Relaxed surfaces of K5CuO4 (Cc)

Miller indices refer to the conventional cell with roughly a = 18.6 Å, b = 5.8 Å, c = 8.0 Å, beta = 95.0°. A slab's termination, or an adsorbate's site, needn't be the most stable one. Unless it was free, the lattice is the bulk crystal's, which may come from another functional.

A (100) slab (4 Cu, 20 K and 16 O atoms), relaxed in r2SCAN+U with the first 20 atoms held:
40
Lattice="5.7815 0 0 0 7.981 0 0 0 33.5" pbc="T T F"
O 1.307 1.229 12.637
O 4.474 5.219 12.637
Cu 0.021 1.225 13.914
K 2.885 3.182 13.889
Cu 5.761 5.215 13.914
K 2.897 7.172 13.889
O 4.505 1.232 15.174
O 1.276 5.223 15.174
K 0.079 3.167 16.433
K 5.703 7.158 16.433
K 2.846 1.008 17.067
K 2.935 4.999 17.067
O 1.959 3.085 18.285
O 3.823 7.076 18.285
O 1.041 1.987 18.703
O 4.741 5.978 18.703
K 5.596 0.175 19.851
K 0.185 4.166 19.851
K 2.786 2.361 20.705
K 2.996 6.351 20.705
K 4.539 0.802 8.276
K 1.242 4.792 8.276
O 5.14 3.277 8.984
O 0.642 7.268 8.984
O 3.714 2.957 9.343
O 2.068 6.948 9.343
K 1.792 1.481 10.106
K 3.989 5.471 10.106
K 5.16 2.935 11.628
K 0.622 6.925 11.628
O 4.209 0.43 21.917
O 1.573 4.42 21.917
Cu 2.943 0.406 23.203
Cu 2.838 4.397 23.203
K 5.759 2.378 23.304
K 0.022 6.369 23.304
O 1.698 0.386 24.519
O 4.084 4.376 24.519
K 2.845 2.406 25.558
K 2.937 6.397 25.558

A (010) slab (8 Cu, 40 K and 32 O atoms), relaxed in r2SCAN+U with the first 32 atoms held:
80
Lattice="7.981 0 0 -1.6192 18.5741 0 0 0 26.8468" pbc="T T F"
K 0.985 5.961 11.793
K -0.014 2.544 11.899
K 1.008 12.465 11.934
K 2.361 16.103 11.873
Cu 2.034 0.025 11.999
Cu 6.025 0.025 11.957
K -0.809 9.287 11.984
K 3.182 9.287 11.972
K 4.999 12.465 12.023
K 3.977 2.544 12.057
K 6.351 16.103 12.083
K 4.976 5.961 12.164
O -0.905 13.683 12.91
O 2.797 4.814 13.019
O 6.032 1.285 13.254
O 0.419 17.322 13.285
O 5.219 8.035 13.562
O 1.232 10.572 13.592
O 5.978 14.101 13.828
O 3.895 4.396 13.937
K 0.175 15.248 14.683
K 1.818 3.178 14.824
K 3.171 6.816 14.764
Cu 5.215 9.312 14.848
K -0.823 11.831 14.79
K 0.001 0 14.875
K 3.991 0 14.863
K 5.808 3.178 14.913
Cu 1.225 9.312 14.89
K 3.167 11.831 14.948
K 7.161 6.816 14.974
K 4.166 15.248 15.054
K 6.486 11.025 8.344
K 5.773 4.507 8.637
O 5.738 13.453 8.579
K 0.226 13.647 8.647
K 1.582 2.851 8.838
O 5.053 7.055 8.95
K -0.444 6.945 8.978
O 0.958 11.23 9.071
K 3.455 12.015 9.122
K 2.859 6.023 9.211
K 4.175 15.234 9.194
O 3.879 3.247 9.267
K -1.518 18.184 9.416
K 4.182 0.721 9.498
Cu 5.002 8.673 9.641
Cu 1.225 9.585 9.619
O 0.07 4.452 9.944
O 2.062 14.189 10.22
O 1.391 7.987 10.39
O 5.07 10.262 10.447
O 1.807 1.051 10.557
O 4.399 17.431 10.581
O 6.966 4.87 10.868
O 3.117 13.79 11.156
O -0.064 4.503 15.691
O 2.165 14.157 15.979
O 1.218 8.144 16.266
O 4.988 10.338 16.29
O 1.89 0.975 16.4
O 4.572 17.274 16.457
O 6.862 4.902 16.626
O 3.25 13.739 16.903
Cu 6.026 0.298 17.228
Cu 0.202 17.96 17.206
K -0.619 10.008 17.349
K 3.282 8.897 17.431
O -0.922 12.534 17.58
K 6.04 15.31 17.636
K 0.275 2.728 17.724
K 0.994 5.947 17.653
O 5.758 1.943 17.776
K 2.737 16.232 17.869
O 0.252 16.342 17.897
K 4.763 12.139 18.009
K 5.026 4.36 18.2
K 0.973 13.794 18.209
O 2.557 4.166 18.268
K 3.305 1.738 18.503

A (100) slab (4 Cu, 20 K and 16 O atoms), relaxed in r2SCAN+U with the first 20 atoms held:
40
Lattice="5.7815 0 0 0 7.981 0 0 0 33.2799" pbc="T T F"
K 0.079 3.167 12.795
K 5.703 7.158 12.795
K 2.846 1.008 13.429
K 2.935 4.999 13.429
O 1.959 3.085 14.647
O 3.823 7.076 14.647
O 1.041 1.987 15.066
O 4.741 5.978 15.066
K 5.596 0.175 16.213
K 0.185 4.166 16.213
K 2.786 2.361 17.067
K 2.996 6.351 17.067
O 4.198 0.419 18.286
O 1.583 4.41 18.286
K 5.775 2.372 19.539
K 0.006 6.362 19.539
Cu 2.912 0.415 19.564
Cu 2.87 4.406 19.564
O 1.614 0.423 20.823
O 4.167 4.413 20.823
K 0.034 3.217 7.912
K 5.748 7.208 7.912
O 1.215 1.201 8.938
O 4.566 5.192 8.938
K 2.906 3.184 10.136
K 2.876 7.174 10.136
Cu 5.757 1.22 10.263
Cu 0.025 5.211 10.263
O 4.485 1.242 11.537
O 1.297 5.233 11.537
K 3.036 2.333 21.98
K 2.746 6.324 21.98
K 0.281 0.317 23.035
K 5.5 4.307 23.035
O 4.631 2.197 24.139
O 1.151 6.187 24.139
O 3.796 0.954 24.223
O 1.986 4.944 24.223
K 2.462 2.796 25.295
K 3.319 6.787 25.295

A (10-1) slab (6 Cu, 30 K and 24 O atoms), relaxed in r2SCAN+U with the first 20 atoms held:
60
Lattice="5.7815 0 0 0 19.6334 0 0 0 26.1964" pbc="T T F"
K 2.846 4.928 11.555
K 0.044 14.745 11.555
K 2.786 1.048 11.656
K 0.105 10.865 11.656
O 1.041 3.063 11.951
O 1.85 12.88 11.951
O 4.505 6.647 12.381
O 4.167 16.463 12.381
Cu 0.021 7.841 12.782
Cu 2.87 17.657 12.782
O 1.959 3.103 13.126
O 0.932 12.919 13.126
O 1.307 9.048 13.199
O 1.583 18.864 13.199
K 0.185 1.272 13.641
K 2.705 11.088 13.641
K 0.079 4.829 13.803
K 2.812 14.645 13.803
K 2.885 7.23 14.641
K 0.006 17.047 14.641
K 3.081 2.233 7.806
K 3.155 6.441 7.819
K 5.591 12.049 7.806
K 5.517 16.258 7.819
O 4.615 4.246 8.133
O 4.057 14.062 8.133
O 1.323 7.689 9.001
O 1.568 17.506 9.001
Cu 0.118 8.99 9.155
Cu 2.772 18.806 9.155
O 3.678 4.263 9.31
O 4.995 14.079 9.31
O 3.967 0.488 9.468
O 4.705 10.305 9.468
K 5.591 2.447 9.754
K 3.081 12.263 9.754
K 5.716 5.834 10.015
K 2.956 15.651 10.015
K 2.984 8.506 10.879
K 5.688 18.323 10.879
K 3.042 3.559 15.284
K 5.63 13.375 15.284
K 5.761 9.489 15.461
K 2.911 19.306 15.461
O 4.723 1.582 15.911
O 3.949 11.398 15.911
O 1.249 5.183 16.239
O 1.642 15 16.239
Cu 5.712 6.37 16.616
Cu 2.96 16.186 16.616
O 4.418 7.586 16.883
O 4.254 17.403 16.883
O 3.76 1.868 17.043
O 4.912 11.685 17.043
K 0.249 3.152 17.429
K 2.642 12.969 17.429
K 3.728 9.676 17.946
K 4.945 19.492 17.946
K 2.814 6.035 18.063
K 0.076 15.852 18.063

A (31-2) slab (8 Cu, 40 K and 32 O atoms), relaxed in r2SCAN+U with the first 35 atoms held:
80
Lattice="12.0845 0 0 4.5822 11.8792 0 0 0 28.3083" pbc="T T F"
K 5.415 8.699 11.765
O 6.819 10.783 11.804
Cu 2.908 0.582 11.933
K 13.071 3.564 11.922
K 9.317 9.513 11.928
K 12.85 10.474 11.937
K 4.495 4.608 11.983
Cu 11.232 6.556 11.954
O 3.57 2.258 12.083
K 6.01 1.18 12.306
K 14.306 7.249 12.387
O 15.231 9.719 12.525
O 5.902 6.596 12.965
O 9.945 6.993 13.154
O 6.452 5.311 13.487
O 11.131 10.853 13.75
O 9.155 2.368 14.04
K 10.498 4.663 14.386
K 6.696 10.775 14.494
K 7.872 7.209 14.558
K 11.534 1.574 14.75
O 12.938 3.658 14.789
K 3.352 2.388 14.914
K 6.885 3.349 14.922
Cu 13.61 5.337 14.918
K 11.688 8.318 14.907
Cu 9.849 11.311 14.939
K 15.197 9.362 14.968
O 14.272 7.012 15.068
K 4.627 5.934 15.291
K 8.341 0.124 15.372
O 9.266 2.594 15.51
O 4.519 11.35 15.95
O 8.562 11.747 16.139
O 5.069 10.066 16.472
O 4.686 4.651 8.037
K 5.899 6.847 8.291
O 2.088 1.681 8.495
K 7.057 3.95 8.542
K 10.633 11.535 8.507
K 2.244 4.519 8.624
K 9.666 0.819 8.735
O 8.31 6.101 8.939
Cu 8.953 7.795 9.028
Cu 12.592 1.93 9.244
O 9.693 9.435 9.227
K 7.207 11.032 9.165
K 10.685 4.784 9.309
K 12.042 8.195 9.426
K 4.26 2.359 9.482
O 4.736 4.932 9.517
O 7.269 1.682 9.64
O 11.078 2.247 10.231
O 7.684 0.421 10.331
O 12.503 6.05 10.734
O 15.089 9.492 11.04
K 16.439 11.746 11.427
K 8.043 6.06 11.532
K 9.012 2.393 11.577
O 5.316 3.665 16.865
O 7.79 7.039 17.123
K 12.769 3.68 17.334
K 1.91 0.228 17.475
K 9.193 9.337 17.466
O 11.59 8.372 17.637
K 5.704 1.09 17.703
K 13.809 7.017 17.722
Cu 12.255 10.051 17.818
Cu 3.91 4.163 17.925
K 5.599 8.112 17.877
O 12.759 11.797 17.908
K 9.029 2.352 18.016
K 15.238 11.568 18.317
K 6.884 4.989 18.448
K 10.249 6.36 18.467
O 7.828 7.356 18.601
O 2.499 4.723 18.854
O 11.366 2.307 18.984
O 10.873 3.747 19.034
K 12.972 3.729 20.476
